Relaxed structures from a DFT study of these cases:
- Mg on In's site with added H near the interface of amorphous HfO2 on amorphous In2O3
- Mg on In's site near the interface of amorphous HfO2 on amorphous In2O3

They can include metastable forms and reference structures, such as a clean host or a free molecule. Learned potentials proposed many of the starting structures, and made any amorphous part.

A periodic cell (HHf40In51MgO158, charge +2), relaxed in r2SCAN:
251
Lattice="11 0 0 0 11 0 0 0 26.2338" pbc="T T T"
O 10.88 9.48 0.05
Hf 7.722 8.13 0.244
Hf 5.549 5.451 0.309
O 9.525 7.115 0.258
O 5.854 9.439 0.262
O 0.014 4.547 0.447
O 1.083 0.832 0.593
In 1.811 5.683 0.596
O 3.885 6.439 0.556
In 9.866 0.238 0.656
O 7.763 0.839 0.779
O 2.746 3.671 1.035
O 2.793 9.665 1.143
In 5.758 0.302 1.434
In 4.335 8.287 1.427
In 0.793 2.898 1.454
O 3.814 1.265 1.654
O 6.514 7.186 1.714
O 8.642 9.24 1.762
O 9.927 1.967 1.95
In 10.704 8.314 1.941
In 7.941 2.798 2.054
O 5.629 4.514 2.062
O 1.461 7.209 2.098
In 2.128 0.147 2.475
O 6.147 1.931 2.739
In 4.248 3.03 2.794
O 8.395 4.724 2.782
O 1.06 4.723 2.981
O 0.203 10.177 3.093
O 5.604 10.055 3.212
O 1.377 1.944 3.336
In 6.675 5.776 3.35
O 4.182 7.498 3.382
In 7.419 9.019 3.41
In 10.173 5.259 3.646
In 2.355 6.433 3.805
O 10.05 7.4 3.797
In 10.302 1.445 3.973
O 8.277 2.04 4.202
O 3.587 4.474 4.285
O 2.65 10.608 4.542
O 7.175 7.359 4.618
In 6.375 0.896 4.681
In 1.673 3.566 4.713
O 4.386 1.96 4.761
In 4.168 9.065 4.777
O 10.515 3.419 4.932
O 7.912 10.352 4.938
In 0.798 9.637 5.067
O 6.497 4.771 5.289
O 2.216 8.065 5.32
O 1.391 5.577 5.634
O 9.19 5.447 5.675
In 9.156 7.499 5.72
O 10.665 0.48 5.751
In 8.334 3.448 5.758
In 4.886 3.605 5.988
O 5.088 10.573 6.086
In 3.257 0.812 6.244
O 6.715 2.211 6.435
O 1.877 2.568 6.546
In 6.282 6.473 6.534
O 4.656 7.824 6.499
O 10.445 8.936 6.554
In 8.936 10.501 6.724
In 10.813 4.905 6.952
In 2.706 6.728 7
O 7.649 8.06 7.135
O 4.451 5.255 7.39
In 0.308 1.599 7.553
O 4.22 2.262 7.616
O 9.636 3.192 7.593
O 1.872 10.918 7.683
In 5.644 9.286 7.791
O 1.597 5.022 8.193
O 10.136 6.529 8.165
O 7.395 10.667 8.193
In 6.006 1.28 8.251
O 10.107 0.15 8.416
O 7.388 5.433 8.397
In 2.877 3.502 8.588
In 0.491 9.361 8.592
O 1.841 7.708 8.662
O 4.636 10.764 8.912
In 8.329 7.322 9.001
O 5.799 7.699 9.149
O 1.431 2.159 9.425
O 6.549 2.891 9.387
In 8.5 3.753 9.437
In 5.557 5.526 9.378
In 2.822 0.402 9.704
In 0.615 6.105 9.668
O 9.64 8.933 9.708
H 3.024 7.614 10.035
In 8.717 10.989 10.016
O 4.112 4.225 10.136
O 10.232 4.594 10.266
O 1.412 10.082 10.451
O 9.338 1.971 10.659
O 6.711 0.361 10.786
O 3.38 7.564 10.959
In 0.291 2.908 11.082
O 7.784 7.456 11.061
Mg 5.558 8.018 11.088
In 5.464 2.766 11.19
O 3.691 1.583 11.256
O 0.41 7.198 11.412
O 7.431 4.165 11.457
O 1.636 4.759 11.503
O 5.528 6.08 11.471
In 9.587 8.28 11.786
In 3.589 5.427 11.931
In 1.832 8.701 11.912
O 6.739 1.124 12.083
O 8.857 10.277 12.074
In 8.399 2.668 12.49
In 7.417 5.977 12.546
O 0.864 1.539 12.77
In 0.087 5.559 12.838
O 10.245 3.683 12.942
O 5.697 8.772 12.903
O 4.551 3.649 12.996
In 2.907 2.264 13.096
O 9.341 6.779 13.309
O 0.134 9.01 13.277
In 7.085 10.214 13.292
O 3.071 9.129 13.481
In 10.296 10.871 13.514
O 3.745 6.189 13.929
O 9.236 1.548 14.055
O 7.122 3.205 14.185
O 1.67 3.828 14.171
O 6.529 5.891 14.429
O 3.653 1.015 14.589
Hf 0.128 2.627 14.61
Hf 4.484 8.097 14.562
O 8.82 9.366 14.636
O 0.676 6.322 14.721
Hf 5.445 4.158 14.838
In 2.218 10.447 14.827
O 6.875 0.313 15.089
Hf 10.405 7.953 15.148
O 0.476 0.527 15.192
Hf 2.411 5.485 15.449
O 6.246 8.395 15.489
Hf 7.965 2.116 15.715
O 9.64 3.555 15.686
O 1.178 8.8 15.691
O 3.618 3.853 15.854
O 3.863 9.714 16.028
Hf 4.911 0.594 16.21
O 9.104 6.439 16.158
O 3.391 7.154 16.22
O 5.91 2.534 16.325
Hf 7.088 6.796 16.359
Hf 8.066 9.954 16.496
O 9.161 0.699 16.62
O 0.919 2.476 16.591
O 5.747 5.258 16.66
O 9.91 9.009 16.921
Hf 9.351 4.718 17.303
O 1.806 5.054 17.336
Hf 2.338 8.507 17.328
Hf 0.126 0.818 17.439
O 6.282 10.738 17.46
O 3.616 1.121 17.603
Hf 2.587 3.127 17.65
O 8.053 3.167 17.552
O 7.481 8.32 17.647
O 1.419 10.342 17.91
Hf 6.267 3.953 18.054
O 0.773 7.436 18.09
O 7.635 5.6 18.245
O 4.409 3.415 18.545
O 10.63 4.462 18.75
O 8.545 10.215 18.823
O 1.497 1.666 18.944
Hf 10.139 8.593 18.948
O 10.065 1.561 19.037
Hf 6.576 9.644 19.118
O 3.194 9.017 19.159
Hf 1.247 5.81 19.347
Hf 2.921 0.123 19.401
O 5.815 7.847 19.469
O 2.135 3.879 19.615
O 3.182 6.236 19.596
O 9.032 7.251 19.86
O 4.964 10.711 19.898
Hf 0.23 2.933 20.142
O 6.127 4.46 20.095
Hf 7.137 6.401 20.232
O 10.563 9.97 20.331
Hf 8.946 0.554 20.431
Hf 4.095 3.655 20.529
Hf 4.028 7.653 20.547
O 7.211 1.779 20.583
O 0.463 7.488 20.57
O 3.67 1.685 20.771
O 7.198 10.224 21.049
O 0.299 4.928 21.157
O 1.976 10.721 21.228
O 9.589 2.469 21.339
O 8.446 5.124 21.269
Hf 5.63 0.757 21.532
O 5.47 6.612 21.549
Hf 7.464 3.468 21.833
Hf 9.893 6.532 21.85
Hf 0.876 9.1 21.796
O 1.101 2.469 21.987
O 3.193 4.691 21.983
O 7.808 7.56 21.999
O 5.377 2.835 22.137
O 2.77 8.043 22.069
O 9.301 0.12 22.387
O 10.012 8.519 22.653
O 4.268 10.923 22.746
Hf 2.489 1.066 22.844
Hf 8.037 9.546 22.902
Hf 1.312 4.443 23.021
O 6.482 4.753 23.209
O 0.653 6.467 23.175
Hf 10.233 1.775 23.294
Hf 6.507 6.771 23.409
O 6.785 0.285 23.529
O 8.203 2.712 23.498
Hf 4.447 4.372 23.611
O 6.159 8.802 23.638
O 0.821 0.577 23.807
O 3.011 2.801 23.837
O 9.214 6.263 23.898
O 1.163 9.024 23.863
O 10.742 3.658 24.003
O 4.584 6.399 24.021
Hf 2.636 7.29 24.042
O 2.495 5.211 24.503
Hf 5.045 10.288 24.552
Hf 10.469 7.86 24.705
O 8.581 8.998 24.821
O 3.152 0.417 24.895
O 3.535 8.894 24.94
O 9.388 1.103 25.04
Hf 7.459 1.743 25.12
In 9.416 4.759 25.386
O 4.987 3.85 25.501
O 6.896 6.533 25.462
O 5.514 1.095 25.628
O 1.274 7.332 25.612
Hf 1.801 10.076 25.595
In 3.569 2.223 25.922
O 7.866 3.543 26.175

A periodic cell (HHf40In51MgO158, charge +2), relaxed in r2SCAN:
251
Lattice="11 0 0 0 11 0 0 0 26.2338" pbc="T T T"
O 10.907 9.491 0.042
Hf 5.43 5.473 0.195
O 9.533 7.158 0.275
Hf 7.747 8.187 0.255
O 5.86 9.485 0.261
O 10.982 4.566 0.472
O 1.102 0.846 0.574
O 3.83 6.515 0.597
In 9.84 0.222 0.659
In 1.762 5.722 0.727
O 7.748 0.872 0.778
O 2.744 3.708 1.006
O 2.82 9.712 1.139
In 5.751 0.359 1.425
In 0.8 2.886 1.397
In 4.361 8.343 1.474
O 3.818 1.319 1.644
O 8.688 9.356 1.735
O 6.573 7.422 1.847
O 9.939 1.966 1.922
In 7.967 2.82 2.029
O 5.604 4.627 1.984
In 10.715 8.38 1.951
O 1.484 7.314 2.154
In 2.153 0.177 2.48
O 6.154 2.015 2.719
In 4.273 3.097 2.765
O 8.394 4.744 2.767
O 1.108 4.803 2.944
O 0.225 10.226 3.122
O 5.595 10.151 3.225
O 1.389 1.987 3.298
In 6.682 5.825 3.302
In 7.378 9.037 3.346
O 4.214 7.565 3.438
In 10.19 5.277 3.601
O 9.995 7.402 3.713
In 2.388 6.501 3.842
In 10.329 1.456 3.947
O 8.303 2.046 4.181
O 3.622 4.527 4.264
O 2.671 10.651 4.547
O 7.152 7.394 4.624
In 6.382 0.926 4.655
O 4.393 2.009 4.742
In 1.71 3.599 4.671
In 4.199 9.125 4.845
O 10.541 3.463 4.867
O 7.904 10.342 4.913
In 0.828 9.687 5.106
O 6.521 4.794 5.238
O 2.248 8.117 5.359
O 1.453 5.599 5.624
In 9.117 7.545 5.614
O 10.67 0.512 5.746
In 8.361 3.487 5.714
O 9.233 5.488 5.677
In 4.904 3.655 5.973
O 5.112 10.642 6.13
In 3.265 0.869 6.236
O 6.735 2.254 6.396
O 1.867 2.582 6.501
In 6.282 6.484 6.497
O 10.397 8.946 6.51
O 4.694 7.9 6.595
In 8.938 10.54 6.691
In 10.894 4.886 6.914
In 2.736 6.773 7.035
O 7.641 8.03 7.159
O 4.552 5.342 7.393
In 0.321 1.615 7.548
O 4.233 2.331 7.593
O 9.664 3.207 7.553
O 1.873 10.938 7.665
In 5.683 9.3 7.896
O 10.354 6.495 8.127
In 6.004 1.296 8.174
O 1.715 5.018 8.174
O 7.407 10.687 8.175
O 10.111 0.155 8.407
O 7.401 5.464 8.436
O 1.798 7.757 8.602
In 0.498 9.38 8.589
In 2.931 3.493 8.683
In 8.605 7.226 8.828
O 4.634 10.815 8.915
O 1.44 2.157 9.416
O 6.631 2.795 9.396
In 8.519 3.75 9.427
In 5.58 5.683 9.443
O 5.827 7.874 9.455
In 2.805 0.386 9.708
In 0.808 6.093 9.694
O 9.632 8.929 9.691
In 8.691 0.003 9.996
O 4.209 4.269 10.154
O 10.268 4.594 10.213
H 7.091 7.666 10.522
O 1.406 10.071 10.479
O 9.341 1.957 10.668
O 6.694 0.305 10.83
O 7.921 7.242 10.89
In 0.284 2.905 11.075
O 3.68 1.615 11.22
In 5.489 2.761 11.167
O 3.2 7.295 11.186
Mg 4.981 8.059 11.25
O 7.416 4.156 11.449
O 0.322 7.15 11.392
O 1.632 4.681 11.503
O 5.565 6.154 11.554
In 9.602 8.296 11.771
In 1.816 8.609 11.888
In 3.589 5.397 11.997
O 6.733 1.115 12.101
O 8.842 10.247 12.061
In 8.382 2.658 12.489
In 7.396 5.927 12.594
O 0.85 1.53 12.766
In 0.053 5.544 12.809
O 10.222 3.676 12.944
O 5.693 8.75 12.944
O 4.551 3.616 12.993
In 2.901 2.245 13.082
O 9.278 6.788 13.255
O 0.129 8.996 13.271
In 7.063 10.217 13.284
O 3.068 9.071 13.496
In 10.301 10.87 13.487
O 9.221 1.53 14.047
O 3.9 6.036 14.082
O 7.089 3.208 14.177
O 1.659 3.809 14.18
O 6.618 5.854 14.505
O 3.641 0.986 14.576
Hf 0.115 2.611 14.608
Hf 4.464 8.067 14.634
O 8.808 9.353 14.641
O 0.681 6.331 14.67
Hf 5.4 4.194 14.845
In 2.209 10.415 14.808
O 6.858 0.304 15.091
O 0.47 0.509 15.185
Hf 10.398 7.96 15.154
Hf 2.385 5.455 15.469
O 6.216 8.366 15.539
Hf 7.938 2.122 15.699
O 9.63 3.55 15.679
O 1.158 8.793 15.704
O 3.588 3.818 15.885
O 3.842 9.7 16.051
Hf 4.894 0.59 16.209
O 9.132 6.441 16.179
O 3.328 7.149 16.241
O 5.889 2.532 16.324
Hf 7.097 6.776 16.391
Hf 8.058 9.959 16.497
O 9.142 0.705 16.615
O 0.895 2.456 16.597
O 5.701 5.276 16.693
O 9.913 9.037 16.926
Hf 9.353 4.702 17.305
O 1.772 5.034 17.345
Hf 0.104 0.795 17.434
Hf 2.309 8.505 17.358
O 8.034 3.168 17.538
O 6.263 10.718 17.457
O 3.597 1.105 17.605
Hf 2.571 3.1 17.654
O 7.504 8.316 17.668
O 1.408 10.332 17.927
Hf 6.249 3.95 18.051
O 0.746 7.426 18.111
O 7.633 5.59 18.248
O 4.399 3.386 18.548
O 10.616 4.446 18.766
O 8.53 10.221 18.826
Hf 10.108 8.583 18.947
O 10.053 1.548 19.035
O 1.483 1.646 18.952
Hf 6.565 9.631 19.118
O 3.177 8.995 19.194
Hf 2.909 0.104 19.408
Hf 1.237 5.795 19.361
O 5.805 7.829 19.492
O 2.125 3.861 19.618
O 3.174 6.222 19.606
O 9.026 7.228 19.872
O 4.958 10.707 19.889
Hf 0.222 2.916 20.143
O 6.111 4.461 20.096
Hf 7.125 6.391 20.252
O 10.549 9.945 20.336
Hf 8.938 0.545 20.429
Hf 4.084 3.631 20.521
O 7.205 1.766 20.576
O 0.461 7.465 20.598
Hf 4.023 7.623 20.581
O 3.65 1.665 20.787
O 7.187 10.209 21.049
O 0.299 4.917 21.166
O 1.967 10.694 21.235
O 9.58 2.459 21.337
O 8.439 5.112 21.279
Hf 5.626 0.739 21.53
O 5.472 6.607 21.613
Hf 7.467 3.448 21.827
Hf 0.872 9.077 21.809
Hf 9.882 6.524 21.858
O 1.086 2.45 21.991
O 3.193 4.688 21.962
O 7.811 7.557 21.998
O 5.375 2.826 22.128
O 2.762 7.988 22.109
O 9.299 0.111 22.384
O 10.012 8.51 22.667
O 4.268 10.89 22.734
Hf 2.493 1.049 22.834
Hf 8.036 9.54 22.901
Hf 1.307 4.432 23.024
O 6.501 4.729 23.224
O 0.579 6.429 23.229
Hf 10.235 1.755 23.293
O 6.779 0.269 23.513
O 8.211 2.693 23.487
Hf 6.591 6.737 23.461
Hf 4.448 4.364 23.575
O 6.184 8.77 23.675
O 0.826 0.549 23.804
O 3 2.798 23.816
O 9.107 6.273 23.91
O 1.172 8.989 23.883
O 10.743 3.64 24.016
Hf 2.654 7.275 24.097
O 4.661 6.35 24.162
O 2.525 5.208 24.455
Hf 5.059 10.279 24.552
Hf 10.474 7.854 24.72
O 8.602 9.028 24.826
O 3.164 0.421 24.873
O 9.384 1.083 25.036
O 3.545 8.894 24.953
Hf 7.456 1.743 25.112
In 9.412 4.75 25.369
O 4.975 3.814 25.466
O 5.511 1.101 25.604
O 6.899 6.554 25.56
O 1.269 7.29 25.634
Hf 1.811 10.095 25.589
In 3.551 2.225 25.903
O 7.884 3.528 26.15

A periodic cell (HHf40In51MgO158, charge +2), relaxed in r2SCAN:
251
Lattice="11 0 0 0 11 0 0 0 26.2338" pbc="T T T"
O 10.873 9.471 0.042
Hf 7.722 8.113 0.246
O 5.855 9.426 0.25
Hf 5.532 5.449 0.314
O 9.53 7.112 0.262
O 0.027 4.548 0.411
O 1.082 0.828 0.582
In 1.807 5.695 0.594
O 3.873 6.441 0.573
In 9.88 0.239 0.656
O 7.766 0.822 0.779
O 2.752 3.664 1.031
O 2.795 9.652 1.132
In 5.761 0.285 1.426
In 0.789 2.905 1.438
In 4.349 8.288 1.451
O 3.813 1.25 1.641
O 6.487 7.168 1.698
O 8.62 9.213 1.776
O 9.921 1.98 1.934
In 7.93 2.804 2.047
In 10.675 8.313 1.953
O 5.631 4.505 2.061
O 1.434 7.215 2.099
In 2.118 0.143 2.456
O 6.135 1.925 2.724
O 8.39 4.743 2.749
In 4.234 3.031 2.769
O 1.03 4.728 2.953
O 0.177 10.193 3.066
O 5.596 10.034 3.202
O 1.369 1.947 3.316
In 6.671 5.782 3.349
O 4.173 7.504 3.405
In 7.431 9.019 3.452
In 10.154 5.295 3.636
In 2.339 6.447 3.8
O 10.041 7.436 3.858
In 10.294 1.47 3.961
O 8.266 2.065 4.181
O 3.566 4.492 4.258
O 2.617 10.62 4.536
O 7.165 7.353 4.635
In 6.337 0.911 4.663
O 4.352 1.978 4.741
In 1.663 3.576 4.677
In 4.143 9.084 4.791
O 10.518 3.431 4.938
O 7.873 10.401 4.935
In 0.753 9.636 5.038
O 6.447 4.783 5.287
O 2.189 8.085 5.303
O 9.138 5.417 5.622
O 1.362 5.595 5.604
O 10.647 0.506 5.74
In 8.291 3.45 5.745
In 9.169 7.455 5.845
In 4.828 3.636 5.97
O 5.052 10.6 6.095
In 3.22 0.841 6.231
O 6.679 2.222 6.404
O 1.857 2.61 6.526
In 6.235 6.488 6.516
O 4.616 7.855 6.544
O 10.399 8.993 6.545
In 8.901 10.547 6.709
In 10.79 4.857 6.885
In 2.647 6.769 6.996
O 7.567 8.078 7.151
O 4.376 5.289 7.397
In 0.293 1.638 7.54
O 4.191 2.312 7.601
O 9.591 3.196 7.583
O 1.846 10.978 7.686
In 5.6 9.305 7.833
O 9.97 6.529 8.013
In 5.966 1.295 8.2
O 1.535 5.058 8.176
O 7.368 10.686 8.192
O 10.069 0.201 8.406
O 7.3 5.462 8.435
In 2.877 3.586 8.588
O 1.664 7.773 8.554
In 0.442 9.461 8.567
O 4.6 10.811 8.912
In 8.213 7.376 9.042
O 5.8 7.791 9.278
O 1.437 2.213 9.402
O 6.611 2.769 9.437
In 8.478 3.787 9.433
In 5.476 5.654 9.419
In 0.476 6.238 9.512
In 2.792 0.457 9.706
O 9.605 8.941 9.69
In 8.672 0.023 10.004
O 4.13 4.251 10.147
O 10.242 4.649 10.215
O 1.363 10.142 10.463
O 9.37 1.978 10.658
O 6.695 0.255 10.893
In 0.304 2.978 11.049
O 7.801 7.498 11.141
In 5.461 2.783 11.187
O 3.695 1.575 11.283
O 0.383 7.152 11.35
Mg 5.439 8.002 11.254
O 7.494 4.172 11.43
O 3.46 7.481 11.359
O 5.612 6.044 11.542
O 1.705 4.622 11.649
In 9.618 8.298 11.786
In 1.852 8.621 11.759
In 3.614 5.479 11.999
O 6.737 1.139 12.114
O 8.928 10.312 12.068
In 8.411 2.663 12.476
In 7.515 5.949 12.557
O 0.88 1.586 12.73
In 0.142 5.553 12.816
O 10.25 3.697 12.939
O 4.569 3.659 12.994
H 3.844 9.816 13.005
In 2.904 2.332 13.096
O 5.617 8.909 13.063
O 0.177 9.032 13.22
O 9.431 6.794 13.331
In 7.173 10.248 13.28
In 10.503 10.993 13.266
O 3.077 9.375 13.418
O 9.249 1.519 14.021
O 7.098 3.237 14.149
O 3.989 6.061 14.14
O 1.674 3.804 14.266
O 6.753 5.893 14.496
O 3.657 1.056 14.6
Hf 0.106 2.636 14.624
O 0.784 6.371 14.652
O 8.73 9.235 14.655
Hf 5.441 4.268 14.817
Hf 4.529 8.097 14.753
In 2.223 10.542 15.013
O 6.897 0.332 15.09
O 0.436 0.538 15.143
Hf 10.448 7.984 15.083
Hf 2.432 5.462 15.494
O 1.259 8.771 15.618
Hf 7.964 2.167 15.668
O 9.635 3.591 15.657
O 6.197 8.315 15.698
O 3.647 3.845 15.902
O 3.934 9.729 15.979
Hf 4.958 0.647 16.194
O 9.268 6.47 16.224
O 5.933 2.558 16.323
O 3.351 7.173 16.296
Hf 7.218 6.763 16.394
Hf 8.116 10.016 16.469
O 9.144 0.771 16.605
O 0.88 2.435 16.622
O 5.769 5.307 16.668
O 10.062 9.264 16.86
Hf 9.408 4.7 17.319
O 1.763 5.033 17.342
Hf 0.094 0.759 17.43
Hf 2.235 8.457 17.388
O 6.266 10.659 17.425
O 8.065 3.185 17.531
O 3.672 1.145 17.608
Hf 2.584 3.102 17.657
O 7.794 8.319 17.682
O 1.579 10.404 17.734
Hf 6.27 3.963 18.031
O 0.662 7.435 18.113
O 7.679 5.597 18.229
O 4.41 3.439 18.543
O 10.636 4.421 18.794
Hf 9.931 8.575 18.82
O 8.507 10.3 18.799
O 1.505 1.623 18.949
O 10.081 1.531 19.044
Hf 6.579 9.627 19.103
O 3.148 9.009 19.167
Hf 2.94 0.112 19.378
Hf 1.221 5.787 19.395
O 5.843 7.802 19.366
O 2.143 3.854 19.623
O 3.152 6.257 19.559
O 9.032 7.188 19.9
O 4.973 10.657 19.896
O 6.145 4.44 20.087
Hf 0.25 2.887 20.155
Hf 7.141 6.371 20.249
O 10.555 9.87 20.205
Hf 8.941 0.553 20.429
Hf 4.11 3.619 20.53
Hf 4.037 7.649 20.514
O 7.212 1.75 20.58
O 0.496 7.377 20.634
O 3.696 1.651 20.748
O 7.205 10.185 21.036
O 0.307 4.865 21.187
O 1.952 10.707 21.204
O 9.592 2.437 21.343
O 8.451 5.084 21.274
Hf 5.637 0.72 21.54
O 5.476 6.634 21.525
Hf 0.862 9.056 21.733
Hf 7.466 3.439 21.833
Hf 9.902 6.487 21.858
O 1.107 2.422 21.996
O 3.205 4.666 21.976
O 7.807 7.528 22.008
O 2.782 8.019 22.039
O 5.383 2.8 22.14
O 9.341 0.066 22.359
O 10.017 8.483 22.633
O 4.261 10.889 22.734
Hf 2.48 1.019 22.847
Hf 8.047 9.511 22.89
Hf 1.323 4.399 23.041
O 6.472 4.74 23.183
O 0.647 6.414 23.214
Hf 10.235 1.736 23.297
Hf 6.507 6.755 23.419
O 6.786 0.265 23.499
O 8.206 2.689 23.498
Hf 4.448 4.348 23.615
O 6.162 8.784 23.63
O 0.824 0.552 23.834
O 3.002 2.776 23.831
O 1.162 9 23.819
O 9.205 6.239 23.905
O 10.746 3.613 24.006
O 4.585 6.38 24.011
Hf 2.634 7.271 24.014
O 2.509 5.192 24.506
Hf 5.043 10.261 24.547
Hf 10.474 7.838 24.697
O 8.578 8.966 24.808
O 3.155 0.388 24.891
O 3.536 8.872 24.914
O 9.376 1.055 25.024
Hf 7.457 1.716 25.118
In 9.415 4.729 25.371
O 4.988 3.835 25.503
O 6.893 6.511 25.463
O 5.516 1.073 25.614
O 1.295 7.355 25.607
Hf 1.796 10.036 25.577
In 3.561 2.2 25.916
O 7.874 3.512 26.163

A periodic cell (HHf40In51MgO158), relaxed in r2SCAN:
251
Lattice="11 0 0 0 11 0 0 0 26.2338" pbc="T T T"
O 10.913 9.536 0.034
Hf 7.717 8.236 0.209
O 5.89 9.554 0.2
Hf 5.46 5.619 0.264
O 9.523 7.202 0.258
O 10.978 4.63 0.424
In 9.844 0.282 0.605
O 1.097 0.876 0.563
O 3.819 6.626 0.596
O 7.748 0.927 0.719
In 1.754 5.793 0.746
O 2.719 3.762 0.987
O 2.846 9.729 1.148
In 5.748 0.429 1.349
In 0.775 2.951 1.397
O 3.792 1.349 1.569
In 4.424 8.423 1.569
O 6.483 7.371 1.705
O 8.697 9.411 1.653
O 9.928 2.026 1.857
In 7.958 2.93 2.01
O 5.548 4.743 2.045
In 10.701 8.423 1.957
O 1.481 7.37 2.206
In 2.164 0.207 2.472
O 6.107 2.115 2.596
In 4.191 3.174 2.656
O 1.024 4.837 2.874
O 8.215 4.759 3.092
O 5.621 10.154 3.087
O 0.227 10.251 3.117
O 1.384 2.007 3.281
In 7.485 9.166 3.303
In 6.437 6.023 3.46
O 4.295 7.541 3.516
In 10.149 5.385 3.606
O 9.907 7.485 3.716
In 10.299 1.433 3.883
In 2.384 6.523 3.874
O 8.271 2.019 4.024
O 3.491 4.608 4.163
In 6.349 0.994 4.482
O 2.727 10.559 4.475
O 4.298 2.105 4.557
O 7.106 7.639 4.573
O 10.436 3.457 4.704
In 1.581 3.657 4.652
O 7.958 10.48 4.82
In 4.318 9.081 4.996
In 0.87 9.647 5.103
In 8.284 3.635 5.412
O 6.396 5.088 5.406
O 2.294 8.083 5.406
O 1.261 5.62 5.589
O 10.737 0.492 5.676
O 9.244 5.504 5.7
In 8.924 7.527 5.672
In 4.807 3.763 5.776
O 5.157 10.857 5.988
In 3.227 0.926 6.053
O 6.684 2.461 6.115
O 1.824 2.589 6.446
O 10.395 8.865 6.451
In 9.029 10.546 6.573
O 4.697 8.043 6.805
In 10.759 4.899 7.033
In 2.637 6.728 7.067
O 4.169 5.213 7.228
In 6.011 6.354 7.167
O 7.634 7.863 7.298
O 4.247 2.352 7.383
O 9.685 3.022 7.383
In 0.35 1.521 7.527
O 1.909 10.858 7.486
In 6.005 1.274 7.678
O 7.472 10.784 7.912
O 1.574 4.99 8.152
In 5.938 9.214 8.245
O 10.146 6.459 8.329
O 10.183 10.977 8.38
In 2.93 3.518 8.46
O 7.354 5 8.531
In 0.313 9.1 8.586
O 1.765 7.64 8.714
O 4.685 10.907 8.836
In 8.284 6.989 9.143
O 5.914 7.306 9.162
In 8.693 3.33 9.271
O 1.546 2.04 9.368
In 2.666 0.175 9.499
O 6.646 2.253 9.47
In 0.694 5.962 9.768
O 9.572 8.733 9.756
O 10.431 4.251 9.91
In 8.686 10.701 9.936
In 6.025 4.354 10.047
O 4.031 3.947 10.141
O 6.743 9.852 10.296
O 1.347 9.875 10.446
O 9.37 1.675 10.621
In 5.692 0.641 10.662
In 0.366 2.82 11.059
Mg 5.786 7.605 11.089
O 7.817 4.086 11.224
O 7.86 7.178 11.221
O 3.714 0.671 11.3
O 1.617 4.663 11.491
O 0.45 7.079 11.505
O 5.699 5.666 11.652
O 3.696 7.323 11.83
In 3.639 5.162 11.895
In 9.623 8.16 11.858
In 1.989 8.516 11.89
O 8.982 10.2 12.094
O 6.721 1.022 12.399
In 8.274 2.454 12.385
H 4.949 9.482 12.562
O 1.04 1.546 12.716
In 7.629 5.636 12.7
O 10.213 3.576 12.831
O 5.715 8.918 12.772
In 3.187 1.854 12.884
In 0.185 5.442 12.997
O 4.422 3.436 13.07
In 10.558 10.969 13.249
O 0.141 8.985 13.333
O 9.422 6.651 13.399
In 7.274 10.269 13.403
O 3.133 9.118 13.593
O 9.253 1.488 14.01
O 7.213 3.523 14.138
O 3.815 5.721 14.079
Hf 4.456 7.673 14.24
O 1.433 4.034 14.267
O 6.37 6.118 14.322
O 3.757 0.897 14.617
Hf 0.104 2.629 14.602
Hf 5.275 4.205 14.756
O 0.691 6.458 14.818
O 8.622 9.218 14.761
In 2.281 10.406 14.937
O 0.53 0.547 15.122
O 6.922 0.385 15.202
Hf 10.396 8.017 15.185
O 5.857 8.385 15.405
Hf 2.332 5.465 15.535
Hf 7.94 2.249 15.621
O 9.665 3.638 15.653
O 1.135 8.889 15.802
O 3.528 3.792 15.924
O 3.298 7.262 16.019
O 5.888 2.639 16.238
O 9.043 6.529 16.153
Hf 6.989 6.95 16.246
Hf 4.913 0.638 16.312
O 3.68 9.968 16.521
O 9.204 0.874 16.62
O 0.916 2.488 16.596
O 5.691 5.379 16.582
Hf 8.131 10.132 16.581
O 9.909 9.111 16.978
Hf 9.325 4.821 17.266
Hf 2.389 8.561 17.344
O 1.814 5.109 17.43
Hf 0.117 0.856 17.456
O 8.014 3.283 17.47
O 7.314 8.474 17.525
O 6.34 10.923 17.561
O 3.65 1.289 17.719
Hf 2.578 3.138 17.689
Hf 6.231 4.085 17.975
O 0.769 7.462 18.129
O 1.305 10.326 18.08
O 7.586 5.707 18.208
O 4.392 3.597 18.545
O 10.595 4.529 18.743
O 8.559 10.256 18.837
O 10.047 1.617 19.039
O 1.467 1.697 18.971
Hf 10.247 8.689 18.979
Hf 6.564 9.7 19.125
O 3.154 9.019 19.257
Hf 2.904 0.147 19.398
Hf 1.247 5.86 19.366
O 5.811 7.899 19.5
O 3.196 6.259 19.64
O 2.117 3.91 19.661
O 9.051 7.342 19.806
O 4.947 10.743 19.905
Hf 0.212 3 20.127
O 6.163 4.521 20.073
Hf 7.158 6.462 20.197
Hf 8.942 0.609 20.431
O 10.551 10.052 20.417
Hf 4.103 3.734 20.525
O 7.213 1.837 20.58
O 0.483 7.577 20.618
Hf 4.032 7.68 20.599
O 3.679 1.753 20.762
O 7.196 10.288 21.042
O 0.291 5.012 21.162
O 2.001 10.775 21.243
O 9.578 2.547 21.328
O 8.454 5.209 21.268
Hf 5.622 0.826 21.509
O 5.508 6.644 21.586
Hf 7.472 3.537 21.802
Hf 9.893 6.628 21.846
Hf 0.899 9.175 21.846
O 1.09 2.541 21.983
O 3.21 4.77 21.984
O 7.84 7.652 21.965
O 5.388 2.91 22.125
O 2.784 8.06 22.134
O 9.276 0.211 22.393
O 10.031 8.601 22.685
O 4.278 10.985 22.728
Hf 2.496 1.131 22.822
Hf 8.046 9.619 22.892
Hf 1.318 4.523 23.013
O 6.51 4.797 23.225
O 0.595 6.512 23.23
Hf 10.245 1.847 23.267
Hf 6.599 6.808 23.408
O 6.797 0.343 23.512
O 8.22 2.799 23.479
Hf 4.467 4.45 23.607
O 6.187 8.845 23.631
O 0.816 0.611 23.743
O 3.021 2.872 23.815
O 9.125 6.351 23.876
O 1.188 9.056 23.907
O 10.754 3.724 23.995
O 4.661 6.449 24.12
Hf 2.67 7.341 24.114
O 2.529 5.276 24.465
Hf 5.064 10.345 24.529
Hf 10.483 7.925 24.725
O 8.604 9.093 24.813
O 3.145 0.479 24.859
O 3.564 8.968 24.937
O 9.398 1.177 25.008
Hf 7.463 1.821 25.085
In 9.409 4.828 25.33
O 5.501 1.202 25.548
O 4.971 3.95 25.516
O 6.923 6.606 25.483
Hf 1.84 10.135 25.619
O 1.276 7.361 25.654
In 3.555 2.302 25.868
O 7.893 3.618 26.16
